Relaxed structures from a DFT study of these cases:
- an inhibitor layer of (dimethylamino)dimethyl(octyl)silane (bound by SiMe2(nOct)(NMe2) + H* → SiC10H23* + C2H7N) on amorphous Al2O3 with 7.2 OH per nm²
- a full inhibitor layer of (dimethylamino)dimethyl(octyl)silane (bound by SiMe2(nOct)(NMe2) + H* → SiC10H23* + C2H7N) on amorphous Al2O3 with 7.2 OH per nm²

They can include metastable forms and reference structures, such as a clean host or a free molecule. Learned potentials proposed many of the starting structures, and made any amorphous part.

A slab (Al36H14O61), relaxed in r2SCAN+rVV10 with the first 52 atoms held:
111
Lattice="10.3634 0 0 -0.0736 10.699 0 0 0 37.5" pbc="T T F"
H 0.559 4.656 6
H 9.607 0.713 6.199
H 5.632 10.403 6.731
O 0.467 5.129 6.829
O 9.748 10.666 6.761
H 9.216 6.821 7.071
O 5.081 10.394 7.52
H 5.85 3.325 7.611
H 1.074 0.032 7.696
O 8.667 6.339 7.703
O 9.895 2.857 7.856
O 7.309 9.059 7.923
O 7.394 1.112 8.008
O 5.21 2.731 8.013
O 2.407 3.369 8.13
Al 9.449 4.684 8.081
Al 1.776 5.05 8.104
O 2.843 6.349 8.106
Al 8.641 10.293 8.097
O 1.708 0.529 8.281
Al 1.059 2.227 8.485
Al 5.694 1.061 8.626
O 7.882 4.029 8.639
O 9.609 8.793 8.656
Al 8.473 2.212 8.85
Al 5.698 9.097 8.78
Al 8.071 7.672 8.858
O 3.776 9.044 9.201
Al 3.864 3.176 9.336
O 0.419 4.942 9.326
O 9.387 0.712 9.424
Al 3.141 7.388 9.432
O 4.031 1.361 9.509
O 6.329 7.542 9.528
Al 2.936 10.63 9.5
O 5.972 10.427 9.972
Al 6.879 4.149 10.114
O 0.801 2.328 10.245
O 5.134 4.168 10.174
Al 10.305 8.272 10.16
O 1.593 7.613 10.329
O 9.011 7.104 10.36
O 7.605 2.534 10.503
O 2.728 4.054 10.619
Al 0.226 0.58 10.739
O 4.096 6.629 10.674
Al 0.954 4.024 10.782
O 1.936 10.629 10.955
O 7.274 5.504 11.122
Al 5.875 6.843 11.183
O 9.971 9.604 11.252
Al 4.009 4.947 11.604
Al 5.887 10.123 11.642
Al 8.892 5.933 11.7
O 10.055 4.546 11.953
Al 8.015 1.817 12.088
Al 1.988 7.267 12.083
O 9.744 1.329 12.21
O 6.371 8.449 12.192
O 4.388 10.534 12.503
O 6.891 0.552 12.577
O 2.476 5.649 12.569
O 5.235 5.971 12.621
O 0.266 7.421 12.662
Al 2.552 10.396 12.688
O 4.512 3.569 12.771
Al 10.094 9.123 12.897
O 2.733 8.533 13.064
O 7.631 3.124 13.179
O 2.308 1.427 13.324
O 8.611 5.926 13.51
O 0.877 10.225 13.532
Al 0.397 1.205 13.711
Al 3.492 2.588 13.833
Al 6.011 3.333 13.782
Al 9.672 4.359 13.808
Al 7.061 8.505 13.872
Al 5.342 0.232 14.047
O 8.812 8.618 13.96
O 0.303 2.915 14.34
Al 2.267 5.354 14.312
Al 5.127 6.141 14.325
O 5.07 1.911 14.498
O 0.547 5.511 14.534
Al 9.955 7.037 14.459
H 1.246 3.25 14.657
O 2.623 3.738 14.801
O 6.488 7.144 14.806
O 6.618 9.99 14.789
O 9.398 0.921 14.922
O 6.044 4.714 14.918
O 3.49 6.567 14.88
Al 2.844 8.334 14.935
O 3.885 9.985 14.91
Al 7.64 5.626 15.093
O 0.977 8.044 15.172
O 8.654 4.135 15.341
Al 8.046 10.65 15.653
Al 9.169 2.511 15.863
O 8.853 6.738 15.941
H 3.888 10.06 15.881
H 0.823 8.38 16.064
H 8.57 7.583 16.348
O 7.611 1.558 16.363
O 2.997 8.614 16.693
O 8.495 9.415 16.788
H 6.998 1.772 17.066
O 10.124 2.467 17.287
H 3.01 7.867 17.289
H 0.328 3.198 17.524
H 8.981 9.662 17.576

A slab (Al36C20H58O61Si2), relaxed in r2SCAN+rVV10 with the first 52 atoms held:
177
Lattice="10.3634 0 0 -0.0736 10.699 0 0 0 37.5" pbc="T T F"
H 0.559 4.656 6
H 9.607 0.713 6.199
H 5.632 10.403 6.731
O 0.467 5.129 6.829
O 9.748 10.666 6.761
H 9.216 6.821 7.071
O 5.081 10.394 7.52
H 5.85 3.325 7.611
H 1.074 0.032 7.696
O 8.667 6.339 7.703
O 9.895 2.857 7.856
O 7.309 9.059 7.923
O 7.394 1.112 8.008
O 5.21 2.731 8.013
O 2.407 3.369 8.13
Al 9.449 4.684 8.081
Al 1.776 5.05 8.104
O 2.843 6.349 8.106
Al 8.641 10.293 8.097
O 1.708 0.529 8.281
Al 1.059 2.227 8.485
Al 5.694 1.061 8.626
O 7.882 4.029 8.639
O 9.609 8.793 8.656
Al 8.473 2.212 8.85
Al 5.698 9.097 8.78
Al 8.071 7.672 8.858
O 3.776 9.044 9.201
Al 3.864 3.176 9.336
O 0.419 4.942 9.326
O 9.387 0.712 9.424
Al 3.141 7.388 9.432
O 4.031 1.361 9.509
O 6.329 7.542 9.528
Al 2.936 10.63 9.5
O 5.972 10.427 9.972
Al 6.879 4.149 10.114
O 0.801 2.328 10.245
O 5.134 4.168 10.174
Al 10.305 8.272 10.16
O 1.593 7.613 10.329
O 9.011 7.104 10.36
O 7.605 2.534 10.503
O 2.728 4.054 10.619
Al 0.226 0.58 10.739
O 4.096 6.629 10.674
Al 0.954 4.024 10.782
O 1.936 10.629 10.955
O 7.274 5.504 11.122
Al 5.875 6.843 11.183
O 9.971 9.604 11.252
Al 4.009 4.947 11.604
Al 5.887 10.121 11.64
Al 8.89 5.932 11.702
O 10.05 4.543 11.951
Al 8.017 1.817 12.087
Al 1.989 7.271 12.086
O 9.743 1.322 12.217
O 6.378 8.451 12.189
O 4.389 10.531 12.5
O 6.885 0.557 12.577
O 2.469 5.648 12.558
O 5.235 5.969 12.617
O 0.267 7.428 12.672
Al 2.551 10.39 12.694
O 4.526 3.558 12.752
Al 10.09 9.127 12.898
O 2.729 8.536 13.072
O 7.643 3.123 13.183
O 2.306 1.421 13.321
O 8.607 5.928 13.513
O 0.875 10.222 13.542
Al 0.396 1.202 13.719
Al 3.497 2.584 13.808
Al 6.017 3.335 13.776
Al 9.66 4.354 13.808
Al 7.066 8.509 13.869
Al 5.351 0.239 14.036
O 8.816 8.625 13.972
O 0.295 2.91 14.349
Al 2.261 5.355 14.304
Al 5.128 6.142 14.321
O 5.072 1.913 14.496
O 0.539 5.506 14.525
Al 9.959 7.037 14.462
H 1.243 3.25 14.655
O 2.624 3.734 14.762
O 3.487 6.575 14.844
O 6.489 7.149 14.797
O 6.619 9.994 14.786
O 9.406 0.916 14.949
O 6.044 4.716 14.904
O 3.868 9.998 14.902
Al 2.838 8.328 14.952
Al 7.635 5.628 15.1
O 0.988 8.031 15.203
O 8.645 4.134 15.348
Al 8.044 10.647 15.67
Al 9.17 2.512 15.871
O 8.854 6.739 15.946
H 3.817 10.163 15.856
H 0.873 8.222 16.143
O 7.612 1.554 16.382
H 8.574 7.585 16.355
O 2.985 8.518 16.718
O 8.47 9.389 16.793
H 6.944 1.788 17.028
H 1.428 5.346 17.023
H 4.228 6.041 17.071
O 10.154 2.56 17.266
H 2.544 3.992 17.258
H 5.768 6.86 17.253
H 5.798 9.663 17.375
H 5.111 3.95 17.678
C 1.788 4.608 17.748
H 8.776 9.614 17.673
C 4.837 6.609 17.783
H 6.712 4.607 17.95
H 8.776 5.015 18.04
Si 3.894 8.222 18.036
C 5.128 9.627 18.24
H 4.629 10.597 18.346
Si 0.36 3.586 18.393
C 5.766 4.37 18.453
H 2.266 5.155 18.564
H 0.067 6.649 18.721
C 9.378 4.787 18.927
C 5.157 5.681 18.953
H 4.27 2.137 19.112
H 5.756 9.485 19.125
H 6.732 2.574 19.18
H 8.017 7.145 19.334
C 6.009 3.325 19.535
H 4.246 5.47 19.522
C 9.895 6.102 19.507
H 2.139 7.28 19.523
H 1.755 1.915 19.578
H 8.707 4.297 19.643
C 2.813 8.138 19.556
H 2.196 9.036 19.645
H 9.615 8.951 19.638
H 5.853 6.155 19.655
C 0.941 2.587 19.86
C 4.746 2.601 19.987
C 8.809 7.003 20.082
H 0.131 1.974 20.261
H 0.272 5.91 20.295
H 4.016 3.32 20.375
H 6.49 3.799 20.4
H 3.374 0.265 20.537
H 3.413 8.055 20.467
C 9.343 8.36 20.525
H 8.772 0.461 20.705
H 5.803 0.859 20.659
H 1.305 3.227 20.669
H 8.337 6.497 20.934
C 5.027 1.537 21.038
H 7.38 9.152 20.952
H 10.284 8.221 21.071
C 3.804 0.722 21.435
C 8.382 9.151 21.401
C 8.833 10.589 21.634
H 3.032 1.391 21.831
H 9.911 10.606 21.841
H 5.453 2.015 21.929
H 8.252 2.589 21.938
H 4.801 9.644 22.065
H 8.279 8.635 22.363
C 4.048 10.336 22.453
H 7.089 0.461 22.623
H 3.16 9.753 22.708
C 8.167 0.587 22.767
C 8.505 2.068 22.867
H 9.575 2.216 23.041
H 4.517 0.066 23.377
H 8.406 0.085 23.711
H 7.965 2.555 23.68
